Relaxed surfaces of Sc4SiS2 (Cmcm)

Miller indices refer to the conventional cell with roughly a = 3.7 Å, b = 11.9 Å, c = 12.2 Å. A slab's termination, or an adsorbate's site, needn't be the most stable one. Unless it was free, the lattice is the bulk crystal's, which may come from another functional.

A (130) slab with N added as an adsorbate (1 N, 12 S, 24 Sc and 6 Si atoms), relaxed in RPBE with the first 24 atoms held:
43
Lattice="8.2584 0 0 0 12.2724 0 0 0 22.2779" pbc="T T F"
Si 2.096 9.204 6.179
Sc 4.734 9.204 6.533
S 5.587 6.842 6.682
S 5.587 11.566 6.682
Sc 8.137 7.658 6.806
Sc 8.137 10.75 6.806
S 0.642 0.83 7.228
S 0.642 5.306 7.228
Sc 3.126 0.027 7.28
Sc 3.126 6.109 7.28
Sc 6.404 1.444 7.749
Sc 6.404 4.693 7.749
Si 4.133 3.068 7.828
Sc 1.409 3.068 8.113
Sc 2.323 9.204 8.946
Si 7.883 9.204 8.997
Sc 5.56 7.651 9.397
Sc 5.56 10.758 9.397
S 3.062 6.89 9.635
S 3.062 11.519 9.635
Sc 0.582 0 9.889
Sc 0.582 6.136 9.889
S 6.36 0.753 10.143
S 6.36 5.383 10.143
Sc 3.909 1.533 10.351
Sc 3.909 4.603 10.351
Si 1.583 3.068 10.738
Sc 7.119 3.068 10.846
N 1.992 9.204 11.313
Sc 8.25 9.204 11.648
Si 5.388 9.204 11.924
Sc 3.02 7.631 11.985
Sc 3.02 10.778 11.985
Sc 6.259 6.245 12.476
Sc 6.259 12.164 12.476
S 0.464 6.884 12.65
S 0.464 11.525 12.65
Sc 1.337 1.555 12.965
Sc 1.337 4.582 12.965
S 3.864 0.715 13.115
S 3.864 5.421 13.115
Sc 4.742 3.068 13.252
Si 7.375 3.068 13.608

A (130) slab with N added as an adsorbate (1 N, 12 S, 24 Sc and 6 Si atoms), relaxed in RPBE with the first 24 atoms held:
43
Lattice="8.2584 0 0 0 12.2724 0 0 0 22.2779" pbc="T T F"
Si 2.096 9.204 6.179
Sc 4.734 9.204 6.533
S 5.587 6.842 6.682
S 5.587 11.566 6.682
Sc 8.137 7.658 6.806
Sc 8.137 10.75 6.806
S 0.642 0.83 7.228
S 0.642 5.306 7.228
Sc 3.126 0.027 7.28
Sc 3.126 6.109 7.28
Sc 6.404 1.444 7.749
Sc 6.404 4.693 7.749
Si 4.133 3.068 7.828
Sc 1.409 3.068 8.113
Sc 2.323 9.204 8.946
Si 7.883 9.204 8.997
Sc 5.56 7.651 9.397
Sc 5.56 10.758 9.397
S 3.062 6.89 9.635
S 3.062 11.519 9.635
Sc 0.582 0 9.889
Sc 0.582 6.136 9.889
S 6.36 0.753 10.143
S 6.36 5.383 10.143
Sc 3.901 1.519 10.377
Sc 3.898 4.62 10.378
Si 1.537 3.076 10.748
Sc 7.066 3.068 10.825
Sc 8.034 9.204 11.66
Si 5.309 9.169 11.944
Sc 3.019 7.581 12.018
Sc 3.048 10.816 12.017
Sc 6.284 6.276 12.459
Sc 6.349 12.259 12.498
S 0.525 6.975 12.571
S 0.552 11.42 12.563
Sc 1.393 1.503 13.002
Sc 1.358 4.61 13.022
S 3.902 0.708 13.084
S 3.882 5.424 13.091
Sc 4.83 3.071 13.195
Si 7.293 2.977 13.733
N 0.759 3.043 14.128

A (130) slab (12 S, 24 Sc and 6 Si atoms), relaxed in RPBE with the first 24 atoms held:
42
Lattice="8.2584 0 0 0 12.2724 0 0 0 22.2779" pbc="T T F"
Si 2.096 9.204 6.179
Sc 4.734 9.204 6.533
S 5.587 6.842 6.682
S 5.587 11.566 6.682
Sc 8.137 7.658 6.806
Sc 8.137 10.75 6.806
S 0.642 0.83 7.228
S 0.642 5.306 7.228
Sc 3.126 0.027 7.28
Sc 3.126 6.109 7.28
Sc 6.404 1.444 7.749
Sc 6.404 4.693 7.749
Si 4.133 3.068 7.828
Sc 1.409 3.068 8.113
Sc 2.323 9.204 8.946
Si 7.883 9.204 8.997
Sc 5.56 7.651 9.397
Sc 5.56 10.758 9.397
S 3.062 6.89 9.635
S 3.062 11.519 9.635
Sc 0.582 0 9.889
Sc 0.582 6.136 9.889
S 6.36 0.753 10.143
S 6.36 5.383 10.143
Sc 3.896 1.517 10.36
Sc 3.896 4.62 10.36
Si 1.574 3.068 10.737
Sc 7.107 3.068 10.841
Sc 8.021 9.204 11.666
Sc 3.028 7.581 12.029
Si 5.297 9.204 11.951
Sc 3.028 10.827 12.029
Sc 6.308 6.16 12.498
S 0.533 6.964 12.547
S 0.533 11.445 12.547
Sc 6.308 12.249 12.498
Sc 1.303 1.528 12.946
Sc 1.303 4.608 12.946
S 3.847 0.708 13.087
S 3.847 5.428 13.087
Sc 4.704 3.068 13.23
Si 7.346 3.068 13.596

A (130) slab (16 S, 32 Sc and 8 Si atoms), relaxed in r2SCAN with the first 24 atoms held:
56
Lattice="8.1725 0 0 0 12.1548 0 0 0 24.9042" pbc="T T F"
Sc 5.492 7.581 10.6
Sc 5.492 10.652 10.6
S 3.027 6.816 10.841
S 3.027 11.416 10.841
Sc 0.574 0 11.093
Sc 0.574 6.077 11.093
S 6.293 0.739 11.346
S 6.293 5.338 11.346
Sc 3.827 1.503 11.587
Sc 3.827 4.574 11.587
Si 1.518 3.039 11.974
Sc 7.015 3.039 12.019
Si 5.268 9.116 12.93
Sc 7.944 9.116 12.885
Sc 2.959 7.581 13.317
Sc 2.959 10.652 13.317
S 0.494 6.816 13.558
S 0.494 11.416 13.558
Sc 6.213 0 13.811
Sc 6.213 6.077 13.811
S 3.76 0.739 14.063
S 3.76 5.338 14.063
Sc 1.294 1.503 14.304
Sc 1.294 4.574 14.304
Si 2.091 9.116 7.438
Sc 4.715 9.116 7.729
S 5.517 6.77 7.959
S 5.517 11.462 7.959
Sc 8.021 7.618 8.064
Sc 8.021 10.615 8.064
S 0.62 0.802 8.478
S 0.62 5.275 8.478
Sc 3.073 6.085 8.485
Sc 3.073 12.147 8.485
Sc 6.336 1.451 8.975
Si 4.062 3.039 9.042
Sc 6.336 4.627 8.975
Sc 1.362 3.039 9.342
Sc 2.328 9.116 10.155
Si 7.804 9.116 10.269
Si 7.155 3.039 14.635
Sc 4.459 3.039 14.749
Sc 5.424 9.116 15.562
Sc 0.451 7.528 15.929
Si 2.724 9.116 15.863
Sc 0.451 10.704 15.929
Sc 3.714 0.008 16.419
Sc 3.714 6.07 16.419
S 6.167 6.88 16.426
S 6.167 11.353 16.426
Sc 6.938 1.54 16.84
Sc 6.938 4.537 16.84
S 1.269 0.693 16.946
S 1.269 5.385 16.946
Sc 2.072 3.039 17.175
Si 4.695 3.039 17.466

A (011) slab (12 S, 24 Sc and 6 Si atoms), relaxed in r2SCAN with the first 18 atoms held:
42
Lattice="3.7149 0 0 0 17.0498 0 0 0 28.5906" pbc="T T F"
S 0 0.471 11.708
Sc 1.857 5.773 11.712
S 1.857 3.441 12.62
Sc 0 15.188 12.617
Sc 1.857 9.218 13.024
Si 0 7.124 13.085
Sc 1.857 1.075 13.413
S 0 10.912 13.657
Sc 0 4.052 14.295
Sc 1.857 12.577 14.295
S 0 14.241 14.934
Sc 1.857 7.029 15.178
Si 0 0.98 15.506
Sc 1.857 15.936 15.566
S 1.857 4.663 15.97
Sc 0 9.965 15.974
Sc 1.857 2.331 16.879
S 0 7.633 16.882
Sc 0 1.784 7.674
S 0 16.436 8.179
Sc 0 5.08 8.89
Si 1.857 2.978 9.01
S 1.857 6.807 9.218
Sc 0 14.334 9.427
Sc 1.857 0.168 9.871
Sc 0 8.175 10.455
S 1.857 10.019 10.544
Sc 0 2.85 10.987
Sc 0 11.674 11.278
Si 1.857 13.753 11.293
Si 1.857 11.401 17.298
Sc 0 13.48 17.312
Sc 0 5.254 17.604
S 1.857 15.134 18.047
Sc 0 16.979 18.136
Sc 1.857 7.936 18.72
Sc 0 10.82 19.164
S 1.857 1.297 19.373
Si 1.857 5.126 19.581
Sc 0 3.024 19.7
S 0 8.718 20.412
Sc 0 6.32 20.916

A (134) slab (24 S, 48 Sc and 12 Si atoms), relaxed in r2SCAN with the first 38 atoms held:
84
Lattice="8.1725 0 0 1.9594 16.3062 0 0 0 27.7665" pbc="T T F"
Sc 2.386 4.168 11.479
Sc 4.919 8.269 11.5
S 8.252 11.254 11.526
Sc 3.335 14.331 11.535
Si 6.011 14.361 11.501
Si 4.695 5.571 12.214
Sc 7.37 5.601 12.18
S 2.453 8.678 12.19
Sc 5.787 11.663 12.215
Sc 8.32 15.764 12.236
S 0.653 0.188 12.566
Sc 3.107 0.907 12.87
Sc 8.173 9.06 12.87
S 5.56 1.626 13.175
Sc 8.025 2.357 13.505
Sc 2.386 6.457 13.526
Si 3.478 12.55 13.527
S 5.719 9.443 13.551
Sc 8.975 12.52 13.561
Si 2.162 3.759 14.24
Sc 4.837 3.79 14.206
S 8.093 6.866 14.215
Sc 3.254 9.852 14.24
Sc 5.787 13.952 14.262
S 8.252 14.683 14.592
Sc 5.64 7.249 14.896
Sc 2.533 15.402 14.896
S 4.986 16.121 15.201
Sc 5.492 0.545 15.53
Sc 8.025 4.646 15.552
S 3.186 7.631 15.577
Sc 6.442 10.708 15.586
Si 9.117 10.738 15.552
Sc 2.304 1.978 16.231
S 5.56 5.055 16.241
Si 7.801 1.948 16.265
Sc 8.893 8.04 16.266
Sc 3.254 12.141 16.288
Sc 6.652 1.575 7.64
Si 1.055 1.828 7.574
S 7.216 12.177 8.109
Sc 3.315 2.978 8.344
S 5.777 3.827 8.269
Sc 2.712 15.404 8.269
Sc 8.277 4.239 8.851
S 2.5 5.262 8.953
Sc 5.103 12.854 9.268
S 2.555 13.038 9.306
Sc 7.179 10.126 9.544
Sc 5.851 16.13 9.493
Sc 4.995 5.844 9.564
Si 8.597 16.226 9.624
S 4.82 10.466 10.124
Sc 8.292 13.405 10.055
Si 7.255 7.467 10.169
Sc 0.776 1.298 10.264
Sc 1.718 7.17 10.356
S 3.246 1.981 10.606
Sc 5.729 2.573 10.721
S 8.1 3.431 11.198
Sc 2.628 11.186 11.174
Sc 3.012 5.123 16.593
S 5.712 12.878 16.568
Sc 8.083 13.736 17.045
S 2.394 14.328 17.16
Sc 3.922 9.14 17.411
Sc 4.863 15.011 17.502
S 0.82 5.843 17.643
Si 6.557 8.842 17.597
Sc 5.52 2.905 17.711
Si 5.215 0.083 18.142
Sc 6.633 6.183 18.223
Sc 8.817 10.465 18.203
Sc 7.961 0.179 18.273
S 3.085 3.272 18.461
Sc 0.536 3.455 18.499
S 3.139 11.047 18.813
Sc 5.535 12.071 18.916
Sc 2.325 13.331 19.422
Sc 2.928 0.905 19.497
S 8.035 12.482 19.497
S 6.596 4.133 19.658
Sc 7.16 14.735 20.126
Si 4.584 14.481 20.192

A (023) slab (32 S, 64 Sc and 16 Si atoms), relaxed in r2SCAN with the first 46 atoms held:
112
Lattice="7.4298 0 0 1.8575 21.6654 0 0 0 28.3157" pbc="T T F"
Sc 1.857 11.303 11.895
Sc 5.572 11.303 11.895
S 3.715 13.088 12.182
S 7.43 13.088 12.182
S 3.715 2.468 12.326
S 7.43 2.468 12.326
Si 3.715 9.262 12.367
Si 7.43 9.262 12.367
Sc 1.857 14.846 12.481
Sc 5.572 14.846 12.481
S 1.857 5.559 12.636
S 5.572 5.559 12.636
Si 3.715 20.431 12.595
Si 7.43 20.431 12.595
S 3.715 16.604 12.779
S 7.43 16.604 12.779
Sc 1.857 18.389 13.066
Sc 5.572 18.389 13.066
Sc 3.715 0.36 13.675
Sc 7.43 0.36 13.675
Sc 1.857 3.396 13.878
Sc 5.572 3.396 13.878
Sc 3.715 6.488 14.158
Sc 7.43 6.488 14.158
Sc 1.857 9.58 14.438
Sc 5.572 9.58 14.438
Sc 3.715 12.616 14.64
Sc 7.43 12.616 14.64
Sc 3.715 16.252 15.249
Sc 7.43 16.252 15.249
S 1.857 18.037 15.536
S 5.572 18.037 15.536
S 1.857 7.416 15.68
S 5.572 7.416 15.68
Si 1.857 14.211 15.721
Si 5.572 14.211 15.721
Sc 3.715 19.795 15.835
Sc 7.43 19.795 15.835
Si 3.715 3.714 15.949
Si 7.43 3.714 15.949
S 3.715 10.508 15.99
S 7.43 10.508 15.99
S 1.857 21.553 16.133
S 5.572 21.553 16.133
Sc 1.857 1.673 16.42
Sc 5.572 1.673 16.42
Sc 3.661 21.639 7.785
Sc 7.485 21.639 7.785
Sc 3.715 2.825 7.983
Sc 7.43 2.814 7.97
Sc 1.859 17.799 8.107
Sc 3.714 6.412 8.615
Sc 7.43 6.411 8.615
S 1.857 8.193 8.587
S 5.573 8.192 8.584
S 3.753 19.269 8.764
S 7.394 19.27 8.765
Si 1.856 4.361 9.126
Si 5.574 4.363 9.127
S 3.715 0.677 9.253
S 7.43 0.706 9.325
S 1.858 11.642 9.299
S 5.572 11.644 9.304
Si 1.859 15.535 9.542
Sc 3.718 9.794 9.552
Sc 7.427 9.794 9.552
Sc 3.714 13.489 9.695
Sc 7.431 13.487 9.694
Si 5.573 15.354 9.728
Sc 3.834 17.206 10.381
Sc 7.313 17.204 10.38
Sc 1.859 20.177 10.476
Sc 5.573 20.181 10.47
Sc 1.87 1.783 10.648
Sc 5.56 1.784 10.647
Sc 3.715 4.654 11.116
Sc 7.43 4.656 11.12
Sc 1.857 7.624 11.195
Sc 5.573 7.622 11.193
Sc 1.858 5.352 17.121
Sc 5.572 5.354 17.123
Sc 3.715 8.32 17.195
Sc 7.43 8.321 17.199
Sc 1.845 11.193 17.668
Sc 5.585 11.191 17.669
Sc 3.714 14.464 17.84
Sc 7.429 14.46 17.845
Sc 1.738 17.435 17.934
Sc 5.689 17.438 17.936
Si 7.429 19.287 18.587
Sc 1.859 21.153 18.621
Sc 5.571 21.155 18.622
Sc 3.718 3.182 18.764
Sc 7.427 3.182 18.764
Si 3.714 19.106 18.774
S 1.857 1.334 19.017
S 5.572 1.332 19.012
S 3.715 12.27 18.991
S 7.43 12.299 19.063
Si 1.859 8.615 19.189
Si 5.571 8.613 19.189
S 1.82 15.372 19.552
S 5.608 15.371 19.55
S 1.858 4.783 19.729
S 5.572 4.784 19.732
Sc 3.714 6.564 19.701
Sc 7.43 6.564 19.701
Sc 3.714 16.842 20.209
Sc 3.715 10.161 20.346
Sc 7.429 10.15 20.333
Sc 1.912 13.002 20.531
Sc 5.517 13.002 20.531

A (023) slab (16 S, 32 Sc and 8 Si atoms), relaxed in r2SCAN with the first 23 atoms held:
56
Lattice="3.7149 0 0 1.8575 21.6654 0 0 0 28.0359" pbc="T T F"
Sc 1.857 11.303 11.895
S 3.715 13.088 12.182
S 3.715 2.468 12.326
Si 3.715 9.262 12.367
Sc 1.857 14.846 12.481
S 1.857 5.559 12.636
Si 3.715 20.431 12.595
S 3.715 16.604 12.779
Sc 1.857 18.389 13.066
Sc 3.715 0.36 13.675
Sc 1.857 3.396 13.878
Sc 3.715 6.488 14.158
Sc 1.857 9.58 14.438
Sc 3.715 12.616 14.64
Sc 3.715 16.252 15.249
S 1.857 18.037 15.536
S 1.857 7.416 15.68
Si 1.857 14.211 15.721
Sc 3.715 19.795 15.835
Si 3.715 3.714 15.949
S 3.715 10.508 15.99
S 1.857 21.553 16.133
Sc 1.857 1.673 16.42
Sc 3.715 21.659 7.768
Sc 3.715 2.831 7.971
Sc 1.857 17.681 8.051
Sc 3.715 6.423 8.613
S 1.857 8.201 8.587
S 3.715 19.271 8.738
Si 1.857 4.376 9.126
S 3.715 0.699 9.285
S 1.857 11.652 9.304
Sc 3.715 9.799 9.553
Si 1.857 15.451 9.622
Sc 3.715 13.501 9.688
Sc 3.715 17.193 10.415
Sc 1.857 20.166 10.442
Sc 1.857 1.807 10.635
Sc 3.715 4.66 11.117
Sc 1.857 7.624 11.193
Sc 1.857 5.354 17.124
Sc 3.715 8.314 17.195
Sc 1.857 11.157 17.671
Sc 3.715 14.485 17.852
Sc 1.857 17.47 18.05
Si 3.715 19.273 18.582
Sc 1.857 21.187 18.616
Sc 3.715 3.189 18.766
S 1.857 1.355 19.014
S 3.715 12.273 19.012
Si 1.857 8.614 19.186
S 1.857 15.298 19.462
S 1.857 4.79 19.733
Sc 3.715 6.565 19.705
Sc 3.715 10.151 20.345
Sc 1.857 13.024 20.499

A (136) slab (28 S, 56 Sc and 14 Si atoms), relaxed in r2SCAN with the first 46 atoms held:
98
Lattice="8.1725 0 0 -1.1471 20.3368 0 0 0 28.4648" pbc="T T F"
S 2.613 11.861 11.727
Sc 5.213 18.318 11.698
Sc 2.386 2.748 11.894
S 4.986 9.204 11.865
S -0.494 18.968 12.167
Si 0.371 14.911 12.322
Sc 5.868 14.875 12.35
Sc 0.147 12.125 12.484
Sc 2.533 9.443 12.608
Sc 1.959 19.612 12.608
Sc 4.919 6.762 12.732
Si 4.695 3.976 12.894
Sc 7.37 4.012 12.867
S 4.413 20.256 13.05
Sc 2.68 16.139 13.322
S 0.08 9.683 13.352
Sc 8.025 0.569 13.518
S 2.453 7.025 13.489
S 5.146 16.789 13.791
Si 6.011 12.732 13.947
Sc 3.335 12.696 13.974
Sc 5.787 9.946 14.108
Sc 0 7.265 14.232
Sc -0.574 17.433 14.232
Sc 2.386 4.583 14.356
Si 2.162 1.797 14.518
Sc 4.837 1.833 14.491
S 1.88 18.077 14.674
Sc 0.147 13.96 14.946
S 5.719 7.504 14.976
S -0.08 4.847 15.113
Sc 4.345 18.727 15.143
S 2.613 14.61 15.415
Sc 0.802 10.517 15.598
Si 3.478 10.554 15.571
Sc 3.254 7.767 15.733
Sc 5.64 5.086 15.857
Sc 5.066 15.254 15.857
Sc 8.025 2.405 15.981
Sc 1.157 19.992 16.115
Si 6.654 19.955 16.142
S -0.653 15.898 16.298
S 3.186 5.325 16.6
Sc 5.787 11.782 16.571
S 5.56 2.668 16.737
Sc 1.812 16.549 16.767
Sc 6.662 0.953 7.623
Si 1.079 1.146 7.566
Sc -0.602 18.643 7.765
S -0.662 16.099 8.306
Sc 3.305 2.193 8.581
S 5.77 3.046 8.666
Sc 2.701 19.193 9.16
Si 5.415 19.275 9.23
Sc 0.095 3.311 9.322
Sc 5.181 16.442 9.347
S 2.48 4.318 9.633
Sc -0.691 13.923 9.844
S 4.987 13.968 9.959
Sc 0.767 0.13 10.094
S 7.447 11.346 10.153
Sc 4.973 4.758 10.341
S 3.23 0.781 10.605
Sc 0.173 17.063 10.6
Sc 5.724 1.329 10.826
Si 2.898 17.14 10.815
Sc 2.674 14.291 10.964
Sc 7.34 8.974 11.146
Si 7.218 6.228 11.25
Sc 1.685 5.973 11.356
Sc 5.193 11.801 11.394
S -0.071 2.068 11.462
S 0.071 12.461 17.002
Sc 2.98 2.729 17.071
Sc 6.488 8.556 17.108
Si 0.955 8.301 17.215
Sc 0.832 5.555 17.319
Sc 5.499 0.238 17.501
Sc 2.449 13.2 17.638
Si 4.127 17.726 17.65
S 4.943 13.749 17.86
Sc 6.852 17.803 17.865
Sc 3.2 9.771 18.124
S 0.726 3.184 18.312
Sc -0.767 14.4 18.371
S 3.185 0.561 18.506
Sc 0.691 0.606 18.621
S 5.693 10.212 18.831
Sc -0.095 11.218 19.143
Sc 1.845 18.424 19.118
Si 1.61 15.591 19.235
Sc 4.325 15.673 19.305
S 2.402 11.483 19.799
Sc 4.867 12.337 19.884
S -0.485 18.767 20.159
Sc -0.546 16.223 20.699
Sc 1.51 13.576 20.842
Si 7.094 13.384 20.899

A (131) slab (16 S, 32 Sc and 8 Si atoms), relaxed in r2SCAN with the first 18 atoms held:
56
Lattice="8.1725 0 0 2.533 12.4549 0 0 0 25.2322" pbc="T T F"
Sc 7.015 0.985 10.583
Sc 5.492 8.724 10.859
S 3.027 9.417 11.261
Sc 8.746 10.083 11.669
S 6.293 10.749 12.076
Sc 3.827 11.443 12.478
Sc 2.959 5.134 12.841
Si 5.268 6.717 12.798
Sc 7.944 6.727 12.754
S 8.667 4.336 12.91
Sc 6.213 3.559 12.995
Sc 1.294 1.985 13.148
S 3.76 2.783 13.08
Sc 4.482 0.392 13.235
Si 7.158 0.402 13.191
Sc 2.959 8.131 13.511
S 8.667 8.824 13.913
Sc 6.213 9.49 14.321
S 5.599 5.506 7.457
Si 2.106 8.107 7.476
S 8.863 3.901 7.564
Sc 8.121 6.311 7.736
Sc 4.74 7.825 7.723
Si 4.125 1.906 7.872
Sc 3.194 4.528 7.856
Sc 6.395 3.212 8.029
Sc 1.584 1.615 8.07
Sc 7.966 9.257 8.354
S 5.49 10.091 8.446
Sc 2.982 10.437 8.984
S 8.815 11.367 9.335
Sc 6.37 12.081 9.714
Sc 2.34 7.311 10.078
Sc 5.502 5.731 10.184
Si 7.812 7.346 10.2
Sc 8.831 4.005 10.315
S 3.049 4.93 10.303
Sc 3.872 2.596 10.527
S 6.345 3.4 10.491
Si 1.552 1.059 10.594
S 3.769 10.164 14.725
Sc 9.483 10.834 15.162
Sc 8.668 4.552 15.378
Sc 5.489 6.175 15.365
Sc 3.794 2.91 15.549
Sc 4.579 12.32 15.648
Sc 7.035 1.46 15.65
S 6.209 3.806 15.72
Si 2.756 6.136 15.664
Si 4.672 0.113 15.948
S 1.321 2.24 15.91
Sc 8.624 7.657 16.081
Sc 3.615 8.595 16.676
S 6.172 8.17 16.771
Sc 7.196 10.375 17.382
S 9.561 9.553 17.5

A (012) slab (16 S, 32 Sc and 8 Si atoms), relaxed in r2SCAN with the first 25 atoms held:
56
Lattice="3.7149 0 0 0 26.8246 0 0 0 25.0057" pbc="T T F"
Si 1.857 0.047 10.968
Sc 0 14.045 11.265
Sc 1.857 11.008 11.444
Sc 0 17.728 11.415
S 1.857 19.536 11.476
Sc 0 7.905 11.553
Sc 0 21.317 11.553
S 1.857 23.098 11.629
Sc 1.857 4.802 11.662
Sc 0 24.906 11.691
Sc 0 1.764 11.84
Si 1.857 15.762 12.138
S 1.857 9.016 12.947
S 0 12.122 12.868
Si 0 5.376 13.676
Sc 1.857 19.374 13.974
Sc 1.857 23.058 14.124
Sc 0 16.337 14.153
S 0 24.865 14.185
S 0 1.603 14.338
Sc 1.857 13.234 14.262
Sc 1.857 26.646 14.262
Sc 1.857 3.41 14.4
Sc 0 10.131 14.371
Sc 1.857 7.094 14.549
S 0 1.624 7.517
S 1.857 25.105 7.478
Sc 1.857 8.73 8.615
S 0 14.171 8.584
Sc 0 26.231 8.657
Sc 0 5.81 8.779
Sc 1.857 12.419 8.806
S 0 17.664 8.807
Si 0 21.384 8.763
Sc 1.857 2.334 8.985
Sc 1.857 19.51 8.965
Sc 1.857 23.218 9.057
Sc 1.857 15.898 9.3
Si 0 10.404 9.522
S 0 3.713 10.22
S 1.857 6.791 10.171
Si 0 21.118 14.8
S 0 14.326 15.622
S 1.857 17.396 15.674
Si 1.857 10.704 16.302
Sc 0 5.215 16.518
Sc 0 18.915 16.558
Sc 0 24.708 16.694
Sc 0 1.567 16.84
Sc 1.857 21.452 16.795
S 1.857 3.432 17.009
Sc 0 8.698 17.008
Sc 1.857 15.253 17.017
Si 1.857 26.49 17.075
S 1.857 6.939 17.231
Sc 0 12.392 17.192

A (025) slab (20 S, 40 Sc and 10 Si atoms), relaxed in r2SCAN with the first 25 atoms held:
70
Lattice="3.7149 0 0 1.8575 32.2677 0 0 0 26.0862" pbc="T T F"
Sc 1.857 21.358 11.197
Sc 3.715 18.346 11.63
Sc 3.715 14.663 11.79
S 3.715 28.754 11.784
S 1.857 12.857 11.88
S 1.857 9.294 12.027
Sc 3.715 11.076 11.954
Sc 3.715 7.488 12.118
S 1.857 25.665 12.124
Sc 3.715 3.805 12.278
Sc 1.857 0.794 12.711
Si 1.857 5.59 13.003
Sc 1.857 29.978 13.08
Si 3.715 22.1 13.156
Sc 3.715 26.896 13.449
Sc 1.857 23.884 13.882
S 3.715 2.024 14.036
Sc 1.857 20.201 14.042
S 3.715 18.395 14.132
Sc 1.857 16.613 14.206
S 3.715 14.832 14.279
Sc 1.857 13.026 14.37
S 3.715 31.203 14.375
Sc 1.857 9.343 14.53
Sc 3.715 6.331 14.963
S 3.715 30.44 7.196
S 1.857 14.919 7.628
Sc 1.857 28.711 7.631
Sc 1.857 25.085 7.816
Sc 1.857 32.042 7.989
Sc 3.715 22.216 8.213
Si 3.715 26.839 8.601
Sc 3.715 15.85 8.939
Sc 1.857 18.62 9.014
Si 3.715 11.034 9.151
Sc 1.857 12.936 9.28
S 3.715 7.267 9.52
Sc 1.857 9.152 9.516
S 3.715 3.747 9.637
S 1.857 23.257 9.553
Sc 1.857 1.92 9.8
S 3.715 20.192 9.761
Sc 3.715 30.463 9.933
Sc 1.857 5.511 10.154
Sc 1.857 27.543 10.478
Sc 3.715 24.667 10.603
Si 3.715 0.009 10.801
Si 1.857 16.53 11.046
Si 3.715 11.154 15.132
Si 1.857 27.704 15.32
Sc 1.857 3.117 15.494
Sc 3.715 0.14 15.689
Sc 3.715 22.19 15.997
Sc 3.715 25.766 16.22
Sc 3.715 29.475 16.319
S 1.857 7.525 16.354
S 3.715 4.471 16.627
Sc 3.715 18.556 16.643
S 1.857 20.45 16.636
S 1.857 23.996 16.555
Sc 3.715 14.77 16.881
Si 1.857 16.674 17.008
Sc 3.715 9.043 17.204
Sc 1.857 11.846 17.237
Si 1.857 0.968 17.518
Sc 1.857 5.566 17.944
Sc 3.715 2.663 18.356
S 3.715 12.801 18.534
Sc 1.857 31.263 18.533
S 3.715 29.671 18.85

A (012) slab (16 S, 32 Sc and 8 Si atoms), relaxed in r2SCAN with the first 26 atoms held:
56
Lattice="3.7149 0 0 0 26.8246 0 0 0 25.6563" pbc="T T F"
Si 0 5.376 10.889
Sc 1.857 19.374 11.186
Sc 1.857 23.058 11.336
Sc 0 16.337 11.365
S 0 24.865 11.397
Sc 1.857 13.234 11.474
Sc 1.857 26.646 11.474
S 0 1.603 11.55
Sc 1.857 3.41 11.612
Sc 0 10.131 11.583
Sc 1.857 7.094 11.761
Si 0 21.091 12.059
S 1.857 17.452 12.789
S 0 14.346 12.868
Si 1.857 10.706 13.597
Sc 0 24.703 13.895
Sc 0 1.562 14.045
S 1.857 3.37 14.106
Sc 1.857 21.666 14.074
Sc 0 5.151 14.183
Sc 0 18.563 14.183
S 1.857 6.932 14.259
Sc 0 8.739 14.32
Sc 1.857 15.46 14.292
Sc 0 12.423 14.47
Si 1.857 26.421 14.768
S 0 3.925 7.432
Sc 0 14.077 8.54
S 1.857 19.527 8.507
Sc 1.857 11.138 8.695
Sc 0 17.768 8.73
S 1.857 23.043 8.728
Si 1.857 26.819 8.682
Sc 1.857 4.817 8.784
Sc 0 24.918 8.884
Sc 0 1.876 8.957
Sc 0 7.645 9.078
Sc 0 21.258 9.218
Si 1.857 15.754 9.437
S 1.857 9.045 10.102
S 0 12.125 10.087
S 1.857 19.672 15.569
S 0 22.752 15.554
Si 0 16.043 16.219
Sc 1.857 10.539 16.438
Sc 1.857 24.152 16.578
Sc 1.857 3.096 16.7
Sc 1.857 6.879 16.772
Sc 0 0.155 16.873
S 0 8.754 16.928
Sc 1.857 14.029 16.927
Si 0 4.978 16.974
Sc 0 20.659 16.962
S 0 12.27 17.149
Sc 1.857 17.72 17.116
S 1.857 1.048 18.225

A (010) slab (8 S, 16 Sc and 4 Si atoms), relaxed in r2SCAN with the first 10 atoms held:
28
Lattice="3.7149 0 0 0 12.1548 0 0 0 26.3115" pbc="T T F"
Si 1.857 9.116 11.458
S 0 0.739 11.789
S 0 5.338 11.789
Sc 0 7.581 12.883
Sc 0 10.652 12.883
Sc 1.857 1.503 13.428
Sc 1.857 4.574 13.428
S 1.857 6.816 14.522
S 1.857 11.416 14.522
Si 0 3.039 14.853
Sc 0 1.489 7.803
Sc 0 4.588 7.803
S 0 6.928 8.458
S 0 11.305 8.458
Si 1.857 3.039 8.909
Sc 0 9.116 9.608
Sc 1.857 6.192 10.156
Sc 1.857 12.041 10.156
Sc 0 3.039 10.866
Sc 1.857 9.116 15.446
Sc 0 0.114 16.155
Sc 0 5.963 16.155
Sc 1.857 3.039 16.704
Si 0 9.116 17.402
S 1.857 0.85 17.854
S 1.857 5.227 17.854
Sc 1.857 7.566 18.509
Sc 1.857 10.666 18.509
